Relaxed structures: P2/c Lu2WO6(101) on P3221 SiO2(10-10)

1 cell of Lu2WO6(101) on 3 of SiO2(10-10), with [010] along [0001]; the film is strained by +3.3% and −1.8% in the plane and −0.3% along its normal. The learned potential PET-MAD placed the film on the substrate, for up to three pairs of terminations. DFT then relaxed up to 6 Å on each side of the interface, with the rest of the substrate held and the rest of the film rigid, and the same atoms of each slab alone.

The interface (28 Lu, 174 O, 45 Si and 14 W atoms), relaxed in r2SCAN+rVV10:
261
Lattice="0 5.3827 0 -14.622 0 0 0 0 53.76" pbc="T T F"
O -13.638 3.945 7.186
O -8.764 3.945 7.186
O -3.89 3.945 7.186
O -11.87 0.761 7.424
O -6.996 0.761 7.424
O -2.122 0.761 7.424
Si -13.154 5.165 7.975
Si -8.28 5.165 7.975
Si -3.406 5.165 7.975
Si -10.784 1.584 8.193
Si -5.91 1.584 8.193
Si -1.036 1.584 8.193
O -14.216 1.032 8.282
O -9.342 1.032 8.282
O -4.468 1.032 8.282
O -11.064 2.802 9.137
O -6.19 2.802 9.137
O -1.316 2.802 9.137
O -12.652 4.863 9.54
O -7.778 4.863 9.54
O -2.904 4.863 9.54
Si -11.986 3.586 10.235
Si -7.112 3.586 10.235
Si -2.238 3.586 10.235
O -12.996 2.469 10.81
O -8.122 2.469 10.81
O -3.248 2.469 10.81
O -11.05 4.16 11.421
O -6.176 4.16 11.421
O -1.302 4.16 11.421
O -10.09 1.18 11.944
O -5.216 1.18 11.944
O -0.342 1.18 11.944
Si -13.493 1.802 12.189
Si -8.619 1.802 12.189
Si -3.745 1.802 12.189
Si -11.053 0 12.49
Si -6.179 0 12.49
Si -1.305 0 12.49
O -12.53 0.604 12.716
O -7.656 0.604 12.716
O -2.782 0.604 12.716
O -13.515 2.984 13.284
O -8.641 2.984 13.284
O -3.767 2.984 13.284
O -10.51 4.779 13.882
O -5.636 4.779 13.882
O -0.762 4.779 13.882
Si -14.449 3.588 14.45
Si -9.575 3.588 14.45
Si -4.701 3.588 14.45
O -10.51 2.398 15.019
O -5.636 2.398 15.019
O -0.762 2.398 15.019
O -13.515 4.193 15.617
O -8.641 4.193 15.617
O -3.767 4.193 15.617
O -12.53 1.19 16.185
O -7.656 1.19 16.185
O -2.782 1.19 16.185
Si -11.053 1.794 16.411
Si -6.179 1.794 16.411
Si -1.305 1.794 16.411
Si -13.49 0 16.711
Si -8.616 0 16.711
Si -3.742 0 16.711
O -10.093 0.604 16.937
O -5.219 0.604 16.937
O -0.345 0.604 16.937
O -11.078 2.984 17.505
O -6.204 2.984 17.505
O -1.33 2.984 17.505
O -12.947 4.779 18.103
O -8.073 4.779 18.103
O -3.199 4.779 18.103
Si -12.012 3.588 18.671
Si -7.138 3.588 18.671
Si -2.264 3.588 18.671
O -12.947 2.398 19.24
O -8.073 2.398 19.24
O -3.199 2.398 19.24
O -11.078 4.193 19.838
O -6.204 4.193 19.838
O -1.33 4.193 19.838
O -10.093 1.19 20.406
O -5.219 1.19 20.406
O -0.345 1.19 20.406
Si -13.49 1.794 20.632
Si -8.616 1.794 20.632
Si -3.742 1.794 20.632
Si -11.053 0 20.932
Si -6.179 0 20.932
Si -1.305 0 20.932
O -12.53 0.604 21.158
O -7.656 0.604 21.158
O -2.782 0.604 21.158
O -13.515 2.984 21.726
O -8.641 2.984 21.726
O -3.767 2.984 21.726
O -5.668 4.742 22.32
O -10.482 4.801 22.331
O -0.757 4.768 22.317
Si -14.527 3.518 22.883
Si -4.775 3.515 22.879
Si -9.542 3.613 22.885
O -5.717 2.254 23.319
O -0.881 2.315 23.348
O -10.45 2.418 23.452
O -8.576 4.171 24.052
O -12.445 0.995 24.173
O -4.004 4.021 24.188
O -13.703 4.062 24.176
O -2.603 0.71 24.623
Si -11.082 1.655 24.703
Si -1.377 1.731 24.789
Si -6.108 1.8 24.821
O -7.569 1.099 24.855
Si -13.444 0.042 25.015
Si -8.603 5.302 25.194
O -10.073 0.546 25.311
Si -3.754 5.183 25.292
O -0.137 0.863 25.384
O -5.07 0.751 25.455
O -1.889 3.001 25.646
O -6.208 3.207 25.654
O -11.379 2.703 25.889
O -12.599 5.04 26.365
O -8.246 4.585 26.649
O -3.427 4.58 26.774
Si -12.25 3.55 26.911
Si -6.932 3.615 27.032
Si -2.544 3.115 27.177
O -13.673 2.964 27.349
O -1.554 1.649 27.577
O -7.041 2.242 27.878
O -3.784 2.286 27.935
O -6.23 4.574 28.133
O -9.614 1.809 28.188
O -11.375 3.76 28.289
O -1.54 3.96 28.252
O -14.199 0.771 28.708
Lu -7.846 0.519 28.806
W -0.264 2.418 28.77
Lu -2.58 0.408 29.071
Lu -5.29 2.825 29.265
Lu -12.618 5.092 29.536
W -10.131 2.748 29.589
O -9.056 4.27 29.766
O -13.763 3.322 29.989
O -3.969 4.369 30.086
O -11.418 1.425 30.183
O -1.491 2.076 30.161
O -6.416 1.173 30.274
O -8.959 1.719 30.712
O -4.029 1.515 30.76
O -11.287 3.918 30.912
O -6.247 3.926 30.971
O -1.452 4.855 30.997
O -13.694 0.577 31.163
W -5.147 0.028 31.345
Lu -9.993 0.018 31.847
Lu -12.734 2.444 31.764
Lu -2.708 3.082 31.766
Lu -7.322 2.385 32.058
W -0.367 0.022 32.352
O -3.937 4.868 32.606
O -6.27 0.565 32.754
O -13.861 3.94 32.809
O -8.727 3.928 32.804
O -1.53 1.476 32.882
O -11.116 1.58 32.954
O -13.758 1.237 33.504
O -8.739 1.366 33.507
O -1.533 4.281 33.533
O -3.962 2.282 33.618
O -11.031 4.249 33.607
O -6.272 3.308 33.727
W -9.961 2.809 34.076
Lu -2.908 0.431 34.332
Lu -0.206 2.825 34.523
Lu -7.522 5.105 34.516
Lu -12.152 0.435 34.694
W -5.071 2.804 35.016
O -11.061 2.206 35.45
O -8.783 3.422 35.351
O -3.981 4.276 35.444
O -6.267 1.321 35.545
O -13.543 4.327 35.501
O -1.302 1.209 35.614
O -3.898 1.634 36.115
O -13.552 1.522 36.181
O -6.282 3.905 36.217
O -8.767 0.645 36.272
O -1.219 3.949 36.285
O -11.042 4.805 36.375
W -0.13 0.038 36.707
Lu -7.672 2.414 37.026
Lu -4.991 0.015 37.199
Lu -12.3 3.125 37.21
Lu -2.292 2.411 37.392
W -9.863 0.037 37.646
O -13.554 4.916 38.001
O -1.236 0.557 38.107
O -8.786 3.986 38.115
O -11.037 1.454 38.207
O -3.664 3.946 38.193
O -6.085 1.618 38.302
O -8.66 1.232 38.776
O -3.709 1.391 38.875
O -11.08 4.281 38.889
O -13.509 2.282 38.974
O -5.956 4.249 38.963
O -1.197 3.308 39.083
W -4.886 2.809 39.432
Lu -12.455 0.431 39.688
Lu -9.753 2.825 39.879
Lu -2.447 5.105 39.872
Lu -7.077 0.435 40.051
W -14.618 2.804 40.372
O -3.708 3.422 40.707
O -5.986 2.206 40.806
O -13.528 4.276 40.8
O -1.192 1.321 40.901
O -8.468 4.327 40.857
O -10.849 1.209 40.97
O -8.467 1.472 41.502
O -13.438 1.651 41.511
O -1.213 3.929 41.565
O -10.759 3.959 41.626
O -3.732 0.746 41.803
O -6.007 4.865 41.877
W -9.718 0.049 42.058
Lu -2.495 2.468 42.527
Lu -7.297 3.069 42.548
Lu -14.536 0.001 42.567
Lu -11.885 2.547 42.865
W -4.862 0.165 43.111
O -8.543 4.785 43.343
O -10.822 0.616 43.425
O -3.718 4.087 43.538
O -13.196 4.073 43.601
O -1.032 1.439 43.681
O -6.029 1.539 43.708
O -8.61 2.09 44.11
O -3.645 1.323 44.38
O -1.033 3.991 44.404
O -13.178 1.493 44.468
O -6.041 4.403 44.467
O -10.817 3.417 44.592
Lu -7.661 0.253 45.099
W -14.446 2.744 45.095
Lu -4.59 3.091 45.247
Lu -11.906 5.15 45.162
Lu -2.118 0.193 45.376
W -9.408 2.619 45.692
O -13.484 3.789 46.178
O -10.621 1.39 46.25
O -0.776 1.774 46.253
O -8.992 4.302 46.255
O -3.435 4.304 46.333
O -7.915 1.835 46.5

The strained slab of P2/c Lu2WO6(101) alone (28 Lu, 84 O and 14 W atoms), relaxed in r2SCAN+rVV10:
126
Lattice="0 5.3827 0 -14.622 0 0 0 0 32" pbc="T T F"
O -12.032 2.449 6.746
O -4.782 2.399 7.018
O -13.079 4.945 7.042
O -7.403 4.923 6.956
O -0.1 2.015 7.052
O -2.886 4.408 7.1
W -13.493 3.249 7.576
Lu -6.127 0.843 7.893
Lu -8.617 3.745 7.979
Lu -1.338 0.373 8.116
Lu -11.73 0.908 8.148
W -3.851 3.377 8.19
O -0.27 4.035 8.701
O -10.047 5.121 8.681
O -7.703 1.952 8.829
O -2.606 2.087 8.827
O -5.068 4.643 8.857
O -12.665 2.72 9.145
O -10.082 2.224 9.537
O -5.099 2.069 9.564
O -7.795 4.689 9.706
O -2.631 4.663 9.657
O -0.255 1.23 9.82
O -12.58 0.023 9.875
W -8.912 0.813 10.085
Lu -1.325 3.147 10.392
Lu -3.974 0.616 10.642
Lu -6.555 3.115 10.719
Lu -11.355 3.696 10.694
W -13.753 0.665 11.169
O -10.082 0.141 11.313
O -7.76 1.345 11.401
O -0.191 4.579 11.606
O -12.501 2.084 11.72
O -2.874 2.237 11.728
O -5.303 4.603 11.654
O -0.266 1.849 12.26
O -5.292 2.037 12.332
O -12.485 4.908 12.329
O -10.056 2.909 12.414
O -2.986 4.876 12.403
O -7.746 3.935 12.524
W -4.057 3.436 12.872
Lu -11.11 1.058 13.129
Lu -6.495 0.349 13.312
Lu -13.812 3.452 13.319
Lu -1.866 1.062 13.491
W -8.947 3.431 13.812
O -5.234 4.049 14.147
O -2.957 2.833 14.246
O -10.037 4.903 14.24
O -7.751 1.948 14.341
O -0.475 4.954 14.297
O -12.716 1.836 14.41
O -10.12 2.261 14.911
O -0.466 2.149 14.977
O -7.736 4.531 15.014
O -5.25 1.272 15.068
O -12.799 4.576 15.081
O -2.976 0.049 15.171
W -13.888 0.664 15.503
Lu -6.346 3.041 15.823
Lu -9.026 0.642 15.995
Lu -1.718 3.752 16.006
Lu -11.726 3.038 16.189
W -4.155 0.664 16.442
O -0.464 0.161 16.797
O -12.782 1.184 16.903
O -5.232 4.612 16.911
O -2.981 2.081 17.004
O -10.354 4.573 16.989
O -7.933 2.244 17.098
O -5.358 1.859 17.572
O -10.309 2.018 17.671
O -2.938 4.908 17.685
O -0.509 2.909 17.77
O -8.061 4.876 17.759
O -12.82 3.935 17.88
W -9.132 3.436 18.229
Lu -1.563 1.058 18.485
Lu -11.57 0.349 18.668
Lu -4.264 3.452 18.675
Lu -6.941 1.062 18.847
W -14.022 3.431 19.168
O -10.309 4.049 19.503
O -8.032 2.833 19.602
O -0.49 4.903 19.596
O -12.826 1.948 19.697
O -5.55 4.954 19.653
O -3.169 1.836 19.767
O -5.551 2.099 20.299
O -0.579 2.278 20.308
O -12.805 4.556 20.361
O -3.259 4.585 20.423
O -10.286 1.373 20.599
O -8.011 0.109 20.673
W -4.3 0.676 20.854
Lu -11.522 3.095 21.323
Lu -6.721 3.696 21.344
Lu -14.104 0.628 21.363
Lu -2.132 3.174 21.662
W -9.156 0.792 21.907
O -5.475 0.029 22.14
O -3.196 1.243 22.221
O -10.3 4.713 22.334
O -0.822 4.7 22.397
O -12.986 2.066 22.477
O -7.989 2.166 22.504
O -5.408 2.716 22.907
O -10.373 1.95 23.176
O -12.985 4.618 23.2
O -0.84 2.12 23.265
O -7.976 5.03 23.263
O -3.201 4.044 23.388
Lu -6.356 0.88 23.895
W -14.194 3.371 23.891
Lu -2.112 0.395 23.958
Lu -9.428 3.718 24.043
Lu -11.9 0.82 24.172
W -4.61 3.246 24.489
O -3.397 2.017 25.047
O -13.241 2.401 25.049
O -0.534 4.415 24.974
O -10.582 4.931 25.129
O -5.025 4.929 25.051
O -6.102 2.462 25.297

The interface (28 Lu, 174 O, 45 Si and 14 W atoms), relaxed in r2SCAN+rVV10:
261
Lattice="0 5.3827 0 -14.622 0 0 0 0 53.76" pbc="T T F"
O -10.149 4.505 6.549
O -5.275 4.505 6.549
O -0.401 4.505 6.549
Si -9.779 3.753 7.8
Si -4.905 3.753 7.8
Si -0.031 3.753 7.8
O -10.487 2.419 8.342
O -5.613 2.419 8.342
O -0.739 2.419 8.342
O -13.547 4.196 8.896
O -8.673 4.196 8.896
O -3.799 4.196 8.896
O -12.494 1.178 9.486
O -7.62 1.178 9.486
O -2.746 1.178 9.486
Si -11.027 1.794 9.732
Si -6.153 1.794 9.732
Si -1.279 1.794 9.732
Si -13.462 5.38 10.008
Si -8.588 5.38 10.008
Si -3.714 5.38 10.008
O -10.067 0.599 10.239
O -5.193 0.599 10.239
O -0.319 0.599 10.239
O -11.06 2.972 10.834
O -6.186 2.972 10.834
O -1.312 2.972 10.834
O -12.926 4.76 11.391
O -8.052 4.76 11.391
O -3.178 4.76 11.391
Si -12.003 3.579 11.995
Si -7.129 3.579 11.995
Si -2.255 3.579 11.995
O -12.946 2.396 12.559
O -8.072 2.396 12.559
O -3.198 2.396 12.559
O -11.078 4.193 13.159
O -6.204 4.193 13.159
O -1.33 4.193 13.159
O -10.093 1.19 13.728
O -5.219 1.19 13.728
O -0.345 1.19 13.728
Si -13.49 1.794 13.954
Si -8.616 1.794 13.954
Si -3.742 1.794 13.954
Si -11.053 0 14.254
Si -6.179 0 14.254
Si -1.305 0 14.254
O -12.53 0.604 14.48
O -7.656 0.604 14.48
O -2.782 0.604 14.48
O -13.515 2.984 15.048
O -8.641 2.984 15.048
O -3.767 2.984 15.048
O -10.51 4.779 15.646
O -5.636 4.779 15.646
O -0.762 4.779 15.646
Si -14.449 3.588 16.214
Si -9.575 3.588 16.214
Si -4.701 3.588 16.214
O -10.51 2.398 16.782
O -5.636 2.398 16.782
O -0.762 2.398 16.782
O -13.515 4.193 17.381
O -8.641 4.193 17.381
O -3.767 4.193 17.381
O -12.53 1.19 17.949
O -7.656 1.19 17.949
O -2.782 1.19 17.949
Si -11.053 1.794 18.175
Si -6.179 1.794 18.175
Si -1.305 1.794 18.175
Si -13.49 0 18.475
Si -8.616 0 18.475
Si -3.742 0 18.475
O -10.093 0.604 18.701
O -5.219 0.604 18.701
O -0.345 0.604 18.701
O -11.078 2.984 19.269
O -6.204 2.984 19.269
O -1.33 2.984 19.269
O -12.947 4.779 19.867
O -8.073 4.779 19.867
O -3.199 4.779 19.867
Si -12.012 3.588 20.435
Si -7.138 3.588 20.435
Si -2.264 3.588 20.435
O -12.947 2.398 21.003
O -8.073 2.398 21.003
O -3.199 2.398 21.003
O -11.078 4.193 21.601
O -6.204 4.193 21.601
O -1.33 4.193 21.601
O -10.093 1.19 22.17
O -5.219 1.19 22.17
O -0.345 1.19 22.17
Si -13.49 1.794 22.396
Si -8.616 1.794 22.396
Si -3.742 1.794 22.396
Si -6.17 0.002 22.696
Si -1.31 0.014 22.677
Si -11.041 5.373 22.709
O -12.518 0.61 22.944
O -7.652 0.6 22.901
O -2.792 0.594 22.904
O -13.403 3.058 23.394
O -3.833 2.951 23.523
O -8.759 2.848 23.641
O -0.708 4.83 24.047
O -10.466 4.777 24.106
O -5.626 4.802 24.092
Si -14.434 3.58 24.509
O -0.816 2.337 24.728
Si -4.767 3.566 24.691
Si -9.615 3.584 24.805
O -5.816 2.47 25.26
O -10.664 2.642 25.64
O -13.546 4.051 25.775
O -3.776 4.166 25.839
O -8.563 4.152 25.929
O -2.934 1.353 25.964
Si -1.409 1.889 26.157
O -12.715 1.08 26.421
O -0.63 0.546 26.611
Si -3.719 0.148 26.684
O -7.72 1.195 26.701
Si -6.217 1.895 26.737
Si -11.254 1.662 26.782
Si -13.797 5.292 26.774
O -10.252 0.4 26.927
O -5.193 0.651 27.012
Si -8.701 5.337 27.028
O -1.215 3.11 27.149
O -6.029 3.065 27.818
O -2.95 5.294 28.167
O -11.407 2.244 28.31
O -13.692 4.852 28.334
O -8.68 4.79 28.628
O -6.631 0.941 29.058
O -3.141 2.671 29.141
Lu -0.926 3.617 29.074
O -0.836 1.437 29.269
Lu -12.922 0.975 29.666
W -2.592 0.982 29.652
Lu -5.327 2.683 29.715
Lu -10.242 3.38 29.698
W -7.771 0.359 30.233
O -13.772 2.903 30.219
O -9.014 1.753 30.421
O -4.294 0.856 30.488
O -11.592 4.763 30.503
O -1.815 5.033 30.735
O -6.654 4.218 30.786
O -11.635 2.124 31.19
O -9.107 4.57 31.261
O -6.805 1.39 31.545
O -2.068 2.207 31.5
O -4.202 3.618 31.48
O -13.715 5.252 31.491
W -12.905 3.544 31.748
Lu -5.257 0.011 32.224
Lu -10.664 0.346 32.352
Lu -7.968 3.102 32.396
Lu -0.752 0.744 32.456
W -3.092 3.054 32.805
O -14.097 2.732 32.889
O -11.661 3.879 33.098
O -4.192 1.62 33.301
O -9.312 1.7 33.354
O -1.887 4.484 33.372
O -6.857 4.654 33.502
O -1.868 1.988 34.041
O -4.26 4.274 33.951
O -9.253 4.509 34.015
O -6.991 1.956 34.115
O -14.06 5.372 34.126
O -11.75 1.016 34.236
W -8.062 0.516 34.585
Lu -0.493 3.521 34.841
Lu -3.194 0.533 35.032
Lu -10.5 2.812 35.024
Lu -5.871 3.525 35.203
W -12.952 0.512 35.524
O -9.239 1.13 35.859
O -14.042 1.983 35.952
O -4.48 2.034 36.009
O -6.961 5.296 35.958
O -2.099 4.3 36.123
O -11.755 4.411 36.053
O -14.125 4.724 36.623
O -11.741 1.612 36.726
O -4.471 4.612 36.69
O -2.182 1.656 36.793
O -9.255 3.735 36.78
O -6.981 2.513 36.883
W -3.271 3.128 37.215
Lu -10.351 0.122 37.535
Lu -5.722 0.832 37.718
Lu -13.031 3.105 37.707
Lu -1.109 0.119 37.901
W -8.159 3.127 38.154
O -4.469 2.624 38.509
O -9.237 1.693 38.623
O -2.164 3.647 38.615
O -14.359 1.653 38.701
O -6.986 4.544 38.716
O -11.938 4.708 38.81
O -9.363 4.322 39.284
O -6.943 1.988 39.397
O -14.314 4.481 39.383
O -12.066 1.956 39.472
O -4.513 5.372 39.482
O -2.203 1.016 39.592
W -13.137 0.516 39.941
Lu -5.568 3.521 40.197
Lu -8.269 0.533 40.388
Lu -0.953 2.812 40.38
Lu -10.946 3.525 40.559
W -3.405 0.512 40.88
O -14.314 1.13 41.215
O -4.495 1.983 41.308
O -12.036 5.296 41.314
O -9.555 2.034 41.365
O -2.208 4.411 41.409
O -7.174 4.3 41.479
O -9.531 4.585 42.038
O -4.58 4.702 41.991
O -7.282 1.644 42.147
O -2.206 1.621 42.105
O -12.091 2.564 42.266
O -14.387 3.731 42.289
W -8.336 3.13 42.608
Lu -0.828 0.201 43.009
Lu -3.58 3.032 43.038
Lu -10.679 0.879 43.058
Lu -6.193 0.108 43.284
W -13.145 3.235 43.58
O -9.498 2.648 43.912
O -12.105 4.752 43.946
O -7.152 3.612 43.965
O -4.743 1.517 44.13
O -2.316 4.399 44.094
O -14.406 1.963 44.339
O -11.955 2.186 44.746
O -9.747 0.089 44.834
O -14.388 4.555 44.799
O -7.298 0.911 44.905
O -2.332 1.545 44.985
O -4.782 4.358 44.956
Lu -1.288 3.324 45.512
W -3.587 0.295 45.58
Lu -12.91 0.485 45.631
Lu -6.078 2.51 45.637
Lu -10.498 3.64 45.871
W -8.655 0.789 46.309
O -4.501 1.258 46.731
O -2.549 4.68 46.688
O -10.076 1.764 46.829
O -12.118 4.476 46.802
O -7.424 1.875 47.144
O -8.731 4.582 47.064

The strained slab of P2/c Lu2WO6(101) alone (28 Lu, 84 O and 14 W atoms), relaxed in r2SCAN+rVV10:
126
Lattice="0 5.3827 0 -14.622 0 0 0 0 32" pbc="T T F"
O -4.033 1.847 6.638
O -2.683 4.577 6.704
O -1.383 1.785 6.976
O -13.968 4.465 7.008
O -6.902 1.192 7.052
O -8.905 4.678 7.109
W -2.788 0.779 7.476
Lu -0.951 3.641 7.935
Lu -13.154 0.474 8.124
Lu -5.371 2.46 8.137
W -7.849 0.27 8.212
Lu -10.145 3.325 8.262
O -9.069 1.584 8.782
O -6.663 4.302 8.833
O -1.696 0.067 8.945
O -4.144 0.897 8.879
O -14.106 2.175 9.007
O -11.677 4.551 8.954
O -11.645 1.954 9.38
O -6.686 1.471 9.635
O -9.131 4.402 9.673
O -1.944 2.624 9.809
O -4.282 3.594 9.756
O -13.957 4.76 9.806
W -12.909 3.235 10.143
Lu -5.264 0.059 10.463
Lu -0.747 0.874 10.688
Lu -7.865 2.986 10.654
Lu -10.611 0.199 10.754
W -3.105 3.106 11.117
O -11.659 3.684 11.441
O -13.986 2.588 11.461
O -4.179 1.626 11.583
O -9.29 1.673 11.617
O -1.909 4.557 11.687
O -6.895 4.652 11.742
O -4.294 4.303 12.218
O -1.869 1.985 12.326
O -6.993 1.953 12.4
O -9.306 4.529 12.355
O -14.062 5.369 12.411
O -11.752 1.012 12.52
W -8.063 0.513 12.869
Lu -0.494 3.518 13.126
Lu -3.196 0.529 13.316
Lu -10.502 2.809 13.309
Lu -5.872 3.522 13.488
W -12.953 0.509 13.809
O -9.241 1.127 14.144
O -14.043 1.98 14.237
O -6.963 5.293 14.243
O -4.481 2.031 14.294
O -11.757 4.408 14.338
O -2.1 4.296 14.407
O -14.126 4.721 14.908
O -11.742 1.609 15.01
O -4.472 4.609 14.974
O -2.183 1.653 15.078
O -9.256 3.732 15.065
O -6.982 2.509 15.168
W -3.272 3.124 15.5
Lu -10.352 0.118 15.819
Lu -5.724 0.829 16.003
Lu -13.033 3.102 15.992
Lu -1.11 0.115 16.186
W -8.161 3.124 16.439
O -4.47 2.621 16.794
O -9.238 1.69 16.908
O -2.166 3.644 16.9
O -14.36 1.65 16.986
O -6.987 4.541 17
O -11.939 4.705 17.095
O -9.364 4.319 17.569
O -6.944 1.985 17.682
O -14.315 4.478 17.668
O -12.068 1.953 17.756
O -4.515 5.369 17.767
O -2.205 1.012 17.877
W -13.138 0.513 18.225
Lu -5.569 3.518 18.482
Lu -8.271 0.529 18.672
Lu -0.955 2.809 18.665
Lu -10.947 3.522 18.844
W -3.406 0.509 19.165
O -14.316 1.127 19.5
O -4.496 1.98 19.593
O -12.038 5.293 19.599
O -9.556 2.031 19.65
O -2.21 4.408 19.694
O -7.175 4.296 19.763
O -9.533 4.581 20.322
O -4.582 4.699 20.275
O -7.283 1.641 20.431
O -2.207 1.618 20.389
O -12.092 2.561 20.551
O -14.388 3.728 20.573
W -8.338 3.127 20.892
Lu -0.829 0.197 21.294
Lu -10.68 0.876 21.343
Lu -3.581 3.029 21.323
Lu -6.195 0.105 21.569
W -13.146 3.232 21.865
O -9.499 2.645 22.197
O -7.153 3.608 22.25
O -12.107 4.748 22.231
O -4.744 1.514 22.415
O -2.317 4.396 22.379
O -14.407 1.96 22.624
O -11.957 2.183 23.031
O -9.749 0.086 23.119
O -14.389 4.552 23.084
O -7.3 0.908 23.189
O -4.783 4.355 23.241
O -2.334 1.542 23.27
Lu -1.289 3.321 23.797
W -3.588 0.292 23.865
Lu -12.912 0.482 23.916
Lu -6.079 2.507 23.921
Lu -10.5 3.636 24.156
W -8.656 0.786 24.594
O -4.503 1.254 25.016
O -2.55 4.677 24.973
O -10.078 1.761 25.114
O -12.12 4.473 25.087
O -8.732 4.579 25.348
O -7.426 1.872 25.429
